Relaxed surfaces of Sc3C2 (R-3m)

Miller indices refer to the conventional cell with roughly a = 3.4 Å, c = 25.5 Å. A slab's termination, or an adsorbate's site, needn't be the most stable one. Unless it was free, the lattice is the bulk crystal's, which may come from another functional.

A (0001) slab (4 C and 6 Sc atoms), relaxed in r2SCAN+D4 with the first 4 atoms held:
10
Lattice="3.3524 0 0 -1.6762 2.9033 0 0 0 28.3961" pbc="T T F"
C 0 0 11.377
Sc 1.676 0.968 12.402
Sc 0 1.936 15.994
C 0 0 17.019
Sc 0 0 7.478
C 1.676 0.968 8.452
Sc 0 1.936 9.951
Sc 1.676 0.968 18.445
C 0 1.936 19.944
Sc 0 0 20.918

A (0 1 -1 11) slab (12 C and 18 Sc atoms), relaxed in r2SCAN+D4:
30
Lattice="3.3524 0 0 1.6762 13.6499 0 0 0 25.4253" pbc="T T F"
Sc 3.352 4.025 7.458
C 1.676 5.324 7.823
Sc 3.352 6.895 8.316
C 1.676 8.614 8.815
Sc 3.352 9.92 8.994
Sc 1.676 1.56 9.27
C 3.352 2.932 9.394
Sc 1.676 4.632 10.016
C 3.352 6.29 10.568
Sc 1.676 7.693 10.818
Sc 1.676 12.899 11.088
C 1.676 0.672 11.257
Sc 3.352 2.328 11.796
C 1.676 3.971 12.32
Sc 3.352 5.388 12.566
Sc 3.352 10.655 12.859
C 1.676 12.073 13.105
Sc 1.676 0.065 13.629
C 3.352 1.722 14.169
Sc 1.676 3.144 14.337
Sc 1.676 8.351 14.607
C 3.352 9.753 14.857
Sc 1.676 11.411 15.41
C 3.352 13.112 16.031
Sc 3.352 0.834 16.156
Sc 3.352 6.123 16.431
C 1.676 7.429 16.61
Sc 3.352 9.149 17.109
C 1.676 10.72 17.602
Sc 3.352 12.019 17.967

A (1 0 -1 10) slab (12 C and 18 Sc atoms), relaxed in r2SCAN+D4:
30
Lattice="3.3524 0 0 0 12.9094 0 0 0 30.7817" pbc="T T F"
Sc 0 12.614 7.619
C 1.676 12.85 8.857
Sc 1.676 2.089 9.328
C 0 2.25 10.694
Sc 0 12.745 10.699
Sc 0 4.343 11.29
C 1.676 12.664 12.245
Sc 1.676 1.986 12.495
C 1.676 4.453 12.678
Sc 1.676 6.556 13.236
Sc 0 12.478 13.671
C 0 1.796 14.204
Sc 0 4.161 14.423
C 0 6.66 14.613
Sc 0 8.821 15.2
Sc 1.676 1.763 15.582
C 1.676 3.924 16.169
Sc 1.676 6.423 16.359
C 1.676 8.788 16.578
Sc 1.676 11.015 17.11
Sc 0 4.028 17.546
C 0 6.131 18.104
Sc 0 8.598 18.287
C 0 10.829 18.537
Sc 1.676 6.241 19.492
C 1.676 8.333 20.088
Sc 1.676 10.748 20.083
Sc 0 8.495 21.454
C 0 10.643 21.924
Sc 1.676 10.88 23.162

A (11-29) slab (16 C and 24 Sc atoms), relaxed in r2SCAN+D4 with the first 15 atoms held:
40
Lattice="5.8065 0 0 -0.9678 9.9138 0 0 0 25.9364" pbc="T T F"
Sc 3.871 6.096 10.886
Sc 4.839 3.112 11.075
Sc 0 0.128 11.264
C 3.871 1.012 11.784
C 2.903 4.362 11.811
Sc 0.968 5.246 12.331
Sc 1.936 2.262 12.52
Sc 1.936 9.192 12.708
C 0.968 0.161 13.228
C 0 3.512 13.255
Sc 3.871 4.396 13.775
Sc 4.839 1.412 13.964
Sc 4.839 8.341 14.153
C 2.903 2.662 14.7
C 2.903 9.225 14.673
Sc 4.785 5.189 8.28
C 4.196 3.161 8.42
Sc 3.825 8.239 8.442
Sc 0.072 1.358 8.584
C 3.558 2.054 8.649
C 3.012 6.305 8.907
C -0.174 9.093 9.211
Sc 1.034 7.197 9.642
Sc 2.012 3.925 9.699
Sc 2.687 0.585 9.927
C 0.04 5.278 10.203
C 0.918 2.011 10.384
Sc 0.984 3.612 15.254
Sc 1.924 0.595 15.364
Sc 1.887 7.424 15.426
C -0.015 1.769 16.22
C -0.028 8.391 16.202
Sc 3.842 2.717 16.695
Sc 3.815 9.644 16.712
Sc 4.797 6.601 16.887
C 2.842 7.43 17.437
C 2.838 0.841 17.532
Sc 1.119 2.002 18.013
Sc 2.067 5.581 17.999
Sc 1.188 8.765 18.032

A (1 2 -3 14) slab (22 C and 33 Sc atoms), relaxed in r2SCAN+D4:
55
Lattice="8.8696 0 0 0 9.961 0 0 0 25.3305" pbc="T T F"
Sc 7.945 3.62 8.274
Sc 7.194 6.82 8.327
Sc 6.59 0.126 8.599
C 6.321 4.926 8.567
C 5.519 8.221 8.693
Sc 3.564 9.123 8.809
Sc 4.965 3.231 9.098
Sc 4.291 6.203 9.238
C 3.152 4.297 9.548
C 2.44 7.631 9.693
Sc 1.937 2.573 9.997
Sc 1.277 5.582 10.035
Sc 0.455 8.684 10.095
C 0.009 3.615 10.159
C 8.171 6.888 10.345
C 7.516 9.871 10.453
Sc 6.269 8.091 10.84
Sc 6.908 4.99 10.892
Sc 7.624 1.978 10.991
C 5.674 3.042 11.185
C 4.98 6.391 11.479
Sc 4.471 1.313 11.762
Sc 3.785 4.354 11.78
Sc 3.051 7.433 11.815
C 2.538 2.355 12.131
C 1.815 5.669 12.231
Sc 8.849 6.794 12.546
Sc 0.634 3.756 12.665
Sc 1.288 0.718 12.785
C 8.322 1.842 13.1
C 7.599 5.156 13.199
Sc 7.086 0.078 13.515
Sc 6.352 3.157 13.551
Sc 5.666 6.198 13.568
C 5.156 1.12 13.852
C 4.462 4.469 14.146
Sc 2.513 5.533 14.339
Sc 3.229 2.521 14.439
Sc 3.867 9.381 14.49
C 2.621 7.601 14.878
C 1.966 0.623 14.985
C 1.258 3.896 15.171
Sc 0.812 8.788 15.235
Sc 8.86 1.929 15.296
Sc 8.199 4.938 15.333
C 7.696 9.842 15.637
C 6.985 3.214 15.783
Sc 5.845 1.308 16.093
Sc 5.171 4.28 16.232
Sc 6.573 8.349 16.521
C 4.618 9.252 16.638
Sc 3.546 7.385 16.731
C 3.816 2.585 16.764
Sc 2.942 0.691 17.003
Sc 2.191 3.891 17.056

A (10-17) slab (12 C and 18 Sc atoms), relaxed in r2SCAN+D4:
30
Lattice="3.3524 0 0 -1.6762 10.9036 0 0 0 32.3847" pbc="T T F"
Sc 1.676 4.129 7.532
C 0 4.15 8.786
Sc 0 6.172 9.661
Sc 1.676 3.715 10.594
C 1.676 6.079 11.023
Sc 1.676 8.041 11.974
C 0 3.341 12.088
Sc 0 5.499 12.766
C 0 7.927 13.339
Sc 1.676 2.921 13.464
Sc 0 9.896 14.35
C 1.676 4.986 14.386
Sc 1.676 7.306 15.032
C 1.676 9.635 15.713
Sc 0 4.717 15.789
Sc 0 0.775 16.596
C 0 6.761 16.671
Sc 0 9.09 17.352
C 1.676 0.507 17.998
Sc 1.676 6.5 18.035
Sc 1.676 2.571 18.921
C 1.676 8.469 19.045
Sc 1.676 10.897 19.619
C 0 2.151 20.297
Sc 0 8.355 20.411
C 0 10.317 21.362
Sc 1.676 1.777 21.791
Sc 1.676 10.224 22.724
C 0 1.342 23.598
Sc 1.676 1.364 24.853

A (01-18) slab (12 C and 18 Sc atoms), relaxed in r2SCAN+D4:
30
Lattice="3.3524 0 0 0 11.5298 0 0 0 26.1709" pbc="T T F"
Sc 1.676 10.345 7.474
C 0 0.176 7.614
Sc 1.676 1.788 7.838
C 0 3.593 8.045
Sc 1.676 4.894 8.002
Sc 0 8.242 9.623
C 1.676 9.65 9.573
Sc 0 11.377 9.891
C 1.676 1.605 10.168
Sc 0 3.004 10.172
C 0 7.705 11.745
Sc 1.676 6.294 11.76
Sc 1.676 9.417 12.015
Sc 1.676 1.02 12.275
C 0 11.134 12.288
Sc 0 4.328 13.896
C 1.676 5.743 13.883
Sc 0 7.46 14.156
C 1.676 9.172 14.426
Sc 0 10.584 14.411
Sc 1.676 2.343 15.999
C 0 3.742 16.003
Sc 1.676 5.5 16.28
Sc 1.676 8.635 16.548
C 0 7.227 16.598
C 1.676 1.754 18.126
Sc 0 0.454 18.169
Sc 0 3.56 18.333
C 1.676 5.172 18.557
Sc 0 6.532 18.696

A (1 1 -2 12) slab (16 C and 24 Sc atoms), relaxed in r2SCAN+D4:
40
Lattice="5.8065 0 0 1.9355 10.8605 0 0 0 24.9766" pbc="T T F"
Sc 5.774 2.644 7.771
Sc 4.713 5.68 8.199
C 3.995 3.612 8.4
Sc 4.073 9.019 8.555
C 3.184 7.069 8.89
Sc 2.934 1.667 9.03
Sc 2.053 4.669 9.402
C 1.013 2.574 9.574
C 5.79 9.626 9.62
Sc 6.988 7.788 9.673
C 5.944 5.861 10.046
Sc 5.656 0.521 10.238
Sc 4.89 3.624 10.618
Sc 4.027 6.714 10.895
C 3.88 1.592 10.991
C 2.972 4.854 11.433
Sc 4.836 10.445 11.489
Sc 1.94 2.562 11.869
Sc 1.051 5.611 12.14
C 0.894 0.38 12.183
C 5.881 3.75 12.794
Sc 1.853 9.379 12.837
Sc 4.834 1.567 13.107
Sc 3.874 4.545 13.487
C 5.738 10.136 13.544
C 2.895 2.538 13.985
Sc 4.683 8.276 14.082
Sc 1.884 0.505 14.358
Sc 1.118 3.608 14.739
C 2.766 9.129 14.93
Sc 1.722 7.202 15.304
C 5.761 1.555 15.402
C 2.92 5.364 15.356
Sc 6.657 10.321 15.575
Sc 3.84 2.463 15.946
C 5.526 7.921 16.087
Sc 4.637 5.971 16.422
C 2.78 0.517 16.576
Sc 3.997 9.31 16.777
Sc 1.001 1.485 17.206

A (10-14) slab (12 C and 18 Sc atoms), relaxed in r2SCAN+D4:
30
Lattice="3.3524 0 0 0 9.3799 0 0 0 33.6922" pbc="T T F"
Sc 0 8.515 7.421
C 1.676 8.18 8.627
Sc 1.676 0.495 10.037
Sc 0 7.261 10.249
C 0 0.04 11.306
C 1.676 6.462 11.563
Sc 0 1.645 12.828
Sc 0 5.679 12.772
Sc 1.676 8.351 12.844
C 1.676 1.043 14.067
C 0 7.359 14.24
Sc 0 0.042 15.52
Sc 1.676 2.75 15.469
Sc 1.676 6.744 15.523
C 0 2.141 16.754
C 1.676 8.437 16.939
Sc 1.676 1.156 18.172
Sc 0 3.834 18.169
Sc 0 7.828 18.223
C 1.676 3.219 19.452
C 0 0.155 19.625
Sc 0 2.227 20.848
Sc 1.676 4.899 20.92
Sc 1.676 8.933 20.864
C 0 4.116 22.129
C 1.676 1.158 22.386
Sc 1.676 3.317 23.443
Sc 0 0.703 23.655
C 0 2.398 25.065
Sc 1.676 2.063 26.271

A (0 2 -2 13) slab (18 C and 27 Sc atoms), relaxed in r2SCAN+D4 with the first 15 atoms held:
45
Lattice="3.3524 0 0 1.6762 21.2195 0 0 0 24.4329" pbc="T T F"
Sc 3.352 1.143 11.047
Sc 3.352 4.284 10.957
C 3.352 20.62 10.967
C 1.676 2.885 11.128
Sc 1.676 19.221 11.138
C 3.352 9.15 12.136
Sc 1.676 14.033 12.126
Sc 1.676 10.892 12.216
Sc 1.676 7.75 12.307
C 3.352 12.634 12.297
Sc 1.676 2.563 13.295
C 1.676 18.899 13.305
Sc 3.352 20.641 13.385
C 3.352 1.163 13.466
Sc 3.352 17.499 13.476
Sc 1.676 17.392 7.514
Sc 1.676 11.296 7.605
C 3.352 12.668 7.595
Sc 1.676 14.289 7.643
C 3.352 16.115 7.661
Sc 1.676 5.942 8.606
C 3.352 1.213 8.755
Sc 1.676 2.808 8.78
C 3.352 4.666 8.791
Sc 3.352 21.029 8.777
C 1.676 10.845 9.771
Sc 3.352 15.761 9.837
Sc 3.352 12.593 9.892
Sc 3.352 9.447 9.967
C 1.676 14.374 9.971
C 1.676 7.409 14.462
Sc 3.352 9.191 14.541
Sc 3.352 12.336 14.466
Sc 3.352 6.022 14.596
C 1.676 10.939 14.662
C 3.352 17.117 15.642
Sc 3.352 0.754 15.656
Sc 1.676 18.976 15.653
C 3.352 20.57 15.678
Sc 1.676 15.841 15.826
C 3.352 5.668 16.772
Sc 1.676 7.494 16.789
C 3.352 9.116 16.838
Sc 1.676 10.487 16.828
Sc 1.676 4.391 16.919

A (01-15) slab (12 C and 18 Sc atoms), relaxed in r2SCAN+D4:
30
Lattice="3.3524 0 0 1.6762 9.8189 0 0 0 28.4591" pbc="T T F"
Sc 1.676 7.233 7.593
C 3.352 5.992 7.894
Sc 1.676 4.163 8.073
C 3.352 2.576 8.207
Sc 1.676 1.183 8.343
Sc 3.352 5.853 10.097
C 1.676 4.508 10.402
Sc 3.352 2.724 10.489
C 1.676 0.998 10.562
Sc 1.676 9.447 10.854
Sc 1.676 4.362 12.582
C 3.352 2.992 12.894
Sc 1.676 1.249 12.968
C 1.676 9.34 13.059
Sc 3.352 7.977 13.385
Sc 3.352 2.881 15.074
C 1.676 1.517 15.4
Sc 1.676 9.608 15.491
C 3.352 7.866 15.566
Sc 1.676 6.495 15.877
Sc 1.676 1.411 17.605
C 3.352 0.04 17.897
Sc 3.352 8.133 17.97
C 1.676 6.35 18.057
Sc 3.352 5.005 18.362
Sc 1.676 9.674 20.116
C 3.352 8.281 20.252
Sc 1.676 6.695 20.386
C 3.352 4.865 20.565
Sc 1.676 3.624 20.866

A (31-42) slab (26 C and 39 Sc atoms), relaxed in r2SCAN+D4 with the first 23 atoms held:
65
Lattice="8.7603 0 0 -2.5658 11.8117 0 0 0 25.3899" pbc="T T F"
C 6.49 4.264 10.911
Sc -1.924 9.572 11.088
C 0.987 3.069 11.265
Sc 5.918 2.237 11.511
Sc 0.918 8.287 11.468
C 5.849 7.455 11.714
Sc 0 0.951 11.891
C 0.346 6.26 12.068
Sc 5.276 5.428 12.314
Sc 0.277 11.478 12.272
C 5.207 10.646 12.518
Sc -0.641 4.142 12.695
C -0.296 9.45 12.872
Sc 2.201 2.857 13.075
Sc 4.635 8.619 13.118
C 7.132 2.025 13.322
Sc -1.283 7.333 13.499
C 1.629 0.83 13.675
Sc 1.56 6.048 13.879
Sc 3.993 11.809 13.922
C 6.49 5.216 14.125
Sc -1.924 10.524 14.302
C 0.987 4.02 14.479
Sc 1.442 3.935 7.456
Sc 6.707 8.596 8.087
C 0.901 2.113 8.255
Sc 4.916 5.012 8.317
Sc 1.165 7.197 8.439
C 5.832 6.786 8.618
Sc 5.647 1.787 8.711
Sc 0.019 0.119 8.837
C 0.494 5.26 8.83
C 5.396 9.811 9.302
Sc 0.498 10.563 9.266
C -0.23 8.504 9.462
Sc -0.53 3.192 9.562
Sc 2.302 1.922 9.85
C 5.865 3.699 9.771
C 7.166 1.077 10.009
Sc 4.532 7.796 9.956
Sc -1.34 6.327 10.164
C -0.907 11.655 10.402
Sc 3.969 10.865 10.63
Sc 1.632 5.099 10.715
Sc 5.845 3.186 14.675
Sc 0.943 9.231 14.76
C 5.819 8.441 14.987
Sc 0.057 1.957 15.226
Sc 2.946 0.489 15.434
C 0.312 7.208 15.381
Sc 5.175 6.363 15.54
C 1.612 4.585 15.619
Sc -0.753 5.093 15.828
C 5.142 11.593 15.928
Sc 4.414 9.534 16.124
C -0.485 10.285 16.088
C 6.983 3.025 16.56
Sc -1.302 8.166 16.553
Sc 1.831 6.497 16.679
C 1.646 1.499 16.772
Sc 6.312 1.087 16.951
Sc 2.561 3.272 17.073
C 6.576 6.172 17.135
Sc -1.795 11.5 17.303
Sc 6.035 4.349 17.933

A (2 0 -2 11) slab (18 C and 27 Sc atoms), relaxed in r2SCAN+D4 with the first 29 atoms held:
45
Lattice="3.3524 0 0 -1.6762 20.1324 0 0 0 30.6609" pbc="T T F"
Sc 0 6.228 11.634
C 1.676 14.807 11.991
Sc 0 19.675 12.378
C 0 8.483 12.51
Sc 1.676 17.062 12.866
C 1.676 5.509 13.223
Sc 0 14.449 13.354
Sc 0 10.377 13.61
C 1.676 19.317 13.742
Sc 1.676 7.763 14.098
C 0 16.342 14.455
Sc 0 5.15 14.586
Sc 0 1.078 14.843
C 1.676 10.018 14.974
Sc 0 18.597 15.33
C 0 7.044 15.687
Sc 1.676 15.984 15.818
Sc 1.676 11.912 16.075
C 1.676 0.72 16.206
Sc 0 9.299 16.563
C 1.676 17.878 16.919
Sc 1.676 6.685 17.05
Sc 1.676 2.613 17.307
C 0 11.553 17.438
Sc 0 0 17.795
C 1.676 8.579 18.151
Sc 0 17.519 18.283
C 0 2.255 18.67
Sc 1.676 10.834 19.027
Sc 0 16.193 7.568
Sc 0 7.165 8.726
C 1.676 16.069 8.822
Sc 1.676 17.996 9.88
C 1.676 6.933 9.983
Sc 0 15.403 10.552
Sc 1.676 8.792 11.144
C 0 17.785 11.249
C 0 19.409 19.411
Sc 0 8.27 19.517
Sc 1.676 1.659 20.109
C 0 10.129 20.678
Sc 1.676 19.198 20.781
C 0 0.993 21.839
Sc 1.676 9.897 21.935
Sc 1.676 0.87 23.092

A (01-12) slab (10 C and 15 Sc atoms), relaxed in r2SCAN+D4:
25
Lattice="3.3524 0 0 0 8.7603 0 0 0 28.9072" pbc="T T F"
Sc 0 1.918 7.814
C 1.676 0.78 8.339
Sc 0 7.799 8.975
C 1.676 6.317 9.482
Sc 0 4.979 9.967
Sc 1.676 1.187 10.527
C 0 8.708 11.148
Sc 1.676 7.007 11.668
C 0 5.348 12.165
Sc 1.676 4.111 12.812
Sc 0 0.341 13.301
C 1.676 7.851 13.944
Sc 0 6.195 14.454
C 1.676 4.538 14.963
Sc 0 3.288 15.606
Sc 1.676 8.278 16.095
C 0 7.041 16.742
Sc 1.676 5.382 17.239
C 0 3.681 17.759
Sc 1.676 2.442 18.38
Sc 0 7.41 18.94
C 1.676 6.072 19.425
Sc 0 4.59 19.933
C 1.676 2.849 20.568
Sc 0 1.711 21.093

A (02-27) slab (16 C and 24 Sc atoms), relaxed in r2SCAN+D4 with the first 16 atoms held:
40
Lattice="3.3524 0 0 1.6762 18.3815 0 0 0 26.1196" pbc="T T F"
Sc 1.676 14.102 11.036
C 3.352 12.396 11.401
Sc 3.352 7.391 11.498
Sc 1.676 11.087 11.922
C 1.676 6.081 12.02
Sc 3.352 4.376 12.385
C 1.676 2.671 12.75
Sc 3.352 16.047 12.848
Sc 3.352 1.361 13.272
C 1.676 14.737 13.37
Sc 3.352 13.032 13.735
C 1.676 11.327 14.1
Sc 1.676 6.321 14.197
Sc 3.352 10.017 14.621
C 3.352 5.011 14.719
Sc 1.676 3.306 15.084
Sc 3.352 18.18 7.644
C 1.676 16.981 8.004
Sc 3.352 15.16 8.449
Sc 1.676 8.392 8.834
C 1.676 13.613 8.807
Sc 3.352 12.247 9.177
C 3.352 7.21 9.307
Sc 1.676 5.405 9.771
C 3.352 3.874 10.142
Sc 1.676 17.154 10.219
Sc 1.676 2.501 10.505
C 3.352 15.85 10.674
C 3.352 1.558 15.446
Sc 1.676 14.907 15.615
Sc 1.676 0.253 15.901
C 3.352 13.534 15.977
Sc 1.676 12.002 16.349
C 3.352 10.198 16.813
Sc 3.352 5.16 16.943
C 1.676 3.794 17.313
Sc 1.676 9.016 17.286
Sc 3.352 2.248 17.671
C 1.676 0.426 18.115
Sc 1.676 17.609 18.476

A (20-25) slab (16 C and 24 Sc atoms), relaxed in r2SCAN+D4 with the first 22 atoms held:
40
Lattice="3.3524 0 0 -1.6762 17.7596 0 0 0 29.7508" pbc="T T F"
Sc 0 11.13 11.64
Sc 0 15.114 12.524
C 0 7.352 12.71
Sc 0 0 12.78
C 1.676 10.407 12.851
Sc 1.676 2.646 13.037
Sc 1.676 6.629 13.921
C 0 16.627 14.107
C 0 1.923 14.247
Sc 0 9.275 14.177
Sc 1.676 11.921 14.434
Sc 1.676 15.905 15.317
C 1.676 8.143 15.503
Sc 1.676 0.791 15.574
C 0 11.198 15.644
Sc 0 3.437 15.83
Sc 0 7.42 16.714
C 1.676 17.418 16.9
C 1.676 2.714 17.041
Sc 1.676 10.066 16.97
Sc 0 12.712 17.227
Sc 0 16.696 18.111
Sc 1.676 0.629 7.415
C 0 0.177 8.585
Sc 1.676 10.016 8.875
C 0 9.578 10.041
Sc 0 1.745 10.125
Sc 0 16.876 10.113
C 1.676 1.21 11.372
C 1.676 16.003 11.365
Sc 1.676 8.41 11.527
Sc 0 1.656 18.223
C 0 8.856 18.379
C 1.676 11.823 18.386
Sc 1.676 8.321 19.626
Sc 0 10.95 19.638
C 1.676 0.488 19.71
Sc 0 0.051 20.876
C 1.676 9.89 21.165
Sc 0 9.438 22.336

A (2 1 -3 10) slab (22 C and 33 Sc atoms), relaxed in r2SCAN+D4:
55
Lattice="8.8696 0 0 1.2671 9.2939 0 0 0 28.2817" pbc="T T F"
Sc 7.841 8.642 7.483
C 9.517 7.969 8.383
Sc 4.63 7.974 8.617
C 6.569 8.511 9.116
Sc 2.199 6.676 9.248
Sc 0.084 0.342 9.452
C 4.32 6.028 9.806
C 3.255 8.854 10.134
Sc 8.258 7.374 10.229
Sc 6.054 4.95 10.411
Sc 5.724 0.849 10.499
C 1.242 6.145 11.05
C 7.617 0.023 11.249
Sc 5.052 7.681 11.301
Sc 2.569 1.197 11.521
Sc 3.127 5.204 11.629
C 6.9 6.335 11.833
Sc 1.88 8.059 12.157
C 4.457 0.386 12.264
Sc 8.245 1.667 12.562
Sc 8.829 5.532 12.65
C 3.807 6.811 13.002
Sc 7.611 8.504 13.173
C 1.28 0.804 13.271
Sc 5.086 2.087 13.547
Sc 5.701 5.933 13.711
C 9.477 7.231 13.994
Sc 4.435 8.862 14.141
C 6.995 1.199 14.288
Sc 1.901 2.498 14.571
Sc 2.516 6.343 14.735
C 6.323 7.626 15.011
Sc 1.258 9.22 15.108
C 3.795 1.619 15.28
Sc 7.643 2.898 15.632
Sc 8.227 6.763 15.72
C 3.145 8.044 16.018
Sc 5.723 0.371 16.125
C 0.703 2.095 16.449
Sc 4.476 3.226 16.652
Sc 5.033 7.233 16.76
Sc 2.551 0.75 16.981
C 8.855 8.407 17.032
C 6.36 2.285 17.232
Sc 1.879 7.581 17.783
Sc 1.548 3.48 17.871
Sc 8.214 1.056 18.052
C 5.615 8.87 18.148
C 3.282 2.402 18.476
Sc 7.518 8.088 18.83
Sc 5.403 1.754 19.033
C 2.301 9.213 19.166
Sc 2.972 0.457 19.664
C 6.955 0.461 19.898
Sc 9.899 9.082 20.798

A (10-13) slab (24 C and 36 Sc atoms), relaxed in r2SCAN+D4 with the first 36 atoms held:
60
Lattice="3.3524 0 0 -1.6762 27.071 0 0 0 30.2377" pbc="T T F"
Sc 1.676 8.401 11.912
Sc 0 11.057 12.031
C 1.676 1.062 12.361
C 1.676 25.075 12.379
Sc 0 15.08 12.708
Sc 1.676 17.736 12.828
Sc 0 20.392 12.948
C 0 7.339 13.295
C 1.676 10.397 13.278
Sc 0 24.415 13.625
Sc 0 0 13.744
Sc 1.676 2.656 13.864
C 0 16.674 14.211
C 1.676 19.732 14.194
Sc 1.676 6.679 14.541
Sc 0 9.335 14.661
Sc 1.676 11.991 14.78
C 0 1.996 15.11
C 0 26.009 15.127
Sc 1.676 16.014 15.457
Sc 0 18.67 15.577
Sc 1.676 21.326 15.697
C 1.676 8.273 16.044
C 0 11.331 16.027
Sc 1.676 25.349 16.374
Sc 1.676 0.934 16.493
Sc 0 3.59 16.613
C 0 20.666 16.943
C 1.676 17.608 16.96
Sc 0 7.613 17.29
Sc 1.676 10.269 17.41
Sc 0 12.925 17.529
C 1.676 2.93 17.859
C 1.676 26.943 17.876
Sc 0 16.948 18.206
Sc 1.676 19.604 18.326
Sc 0 18.086 7.437
Sc 1.676 0.366 8.397
C 1.676 17.697 8.628
Sc 1.676 9.939 9.271
C 1.676 26.995 9.584
Sc 1.676 19.341 10.088
Sc 0 16.715 10.211
C 0 9.483 10.45
Sc 0 1.549 11.049
Sc 0 25.961 11.107
C 0 18.868 11.358
C 1.676 15.906 11.505
C 1.676 12.099 18.732
C 0 9.137 18.879
Sc 0 2.044 19.13
Sc 0 26.456 19.189
C 0 18.522 19.787
Sc 0 11.29 20.027
Sc 1.676 8.664 20.149
C 1.676 1.01 20.654
Sc 1.676 18.067 20.967
C 1.676 10.308 21.61
Sc 0 0.568 21.841
Sc 0 9.919 22.801

A (02-21) slab (16 C and 24 Sc atoms), relaxed in r2SCAN+D4 with the first 18 atoms held:
40
Lattice="3.3524 0 0 -1.6762 17.1151 0 0 0 28.6299" pbc="T T F"
Sc 1.676 10.729 11.798
Sc 1.676 16.787 12.141
Sc 0 5.73 12.484
C 0 9.65 12.706
C 0 15.284 13.025
Sc 1.676 2.089 13.247
Sc 1.676 8.147 13.59
Sc 1.676 14.205 13.933
C 0 1.011 14.155
C 0 6.644 14.474
Sc 0 10.565 14.697
Sc 0 16.623 15.04
Sc 1.676 5.566 15.383
C 1.676 9.486 15.605
C 1.676 15.12 15.924
Sc 0 1.925 16.146
Sc 0 7.983 16.489
Sc 0 14.041 16.832
Sc 1.676 2.187 7.341
C 0 1.406 8.302
Sc 0 10.815 9.03
Sc 0 16.94 9.362
C 1.676 9.816 9.783
C 1.676 15.623 10.177
Sc 0 2.284 10.356
Sc 0 8.24 10.813
Sc 0 14.406 10.949
C 1.676 1.235 11.215
C 1.676 6.917 11.666
C 1.676 0.737 16.964
C 1.676 6.42 17.415
Sc 1.676 10.364 17.681
Sc 1.676 16.53 17.817
Sc 0 5.371 18.274
C 0 9.147 18.453
C 0 14.954 18.847
Sc 1.676 7.83 19.268
Sc 1.676 13.955 19.6
C 0 6.249 20.328
Sc 1.676 5.467 21.289

A (10-10) slab (22 C and 33 Sc atoms), relaxed in r2SCAN+D4 with the first 25 atoms held:
55
Lattice="3.3524 0 0 0 25.6316 0 0 0 28.4485" pbc="T T F"
C 1.676 1.451 12.289
C 1.676 7.093 12.289
Sc 1.676 11.02 12.289
Sc 1.676 17.088 12.289
Sc 1.676 23.155 12.289
Sc 0 0 13.257
Sc 0 6.068 13.257
C 0 9.995 13.257
C 0 15.637 13.257
Sc 0 19.564 13.257
Sc 1.676 2.476 14.224
Sc 1.676 8.544 14.224
Sc 1.676 14.612 14.224
C 1.676 18.538 14.224
C 1.676 24.181 14.224
C 0 1.451 15.192
C 0 7.093 15.192
Sc 0 11.02 15.192
Sc 0 17.088 15.192
Sc 0 23.155 15.192
Sc 1.676 0 16.16
Sc 1.676 6.068 16.16
C 1.676 9.995 16.16
C 1.676 15.637 16.16
Sc 1.676 19.564 16.16
Sc 0 19.346 7.368
Sc 1.676 2.154 8.333
C 1.676 18.612 8.367
C 0 1.442 9.35
Sc 0 10.937 9.527
Sc 0 17.091 9.507
C 1.676 9.976 10.33
C 1.676 15.817 10.394
Sc 1.676 19.6 10.371
Sc 1.676 25.55 10.492
Sc 0 14.645 11.225
Sc 0 2.448 11.334
C 0 18.591 11.283
Sc 0 8.445 11.424
C 0 24.308 11.402
Sc 0 8.643 17.025
C 0 18.411 17.047
Sc 0 14.64 17.114
Sc 0 2.443 17.224
C 0 24.128 17.165
Sc 1.676 17.17 17.956
C 1.676 1.27 18.054
C 1.676 7.112 18.119
Sc 1.676 23.12 18.078
Sc 0 6.15 18.921
Sc 0 25.628 18.942
C 0 15.645 19.099
Sc 1.676 14.933 20.115
C 1.676 24.107 20.081
Sc 0 23.373 21.08
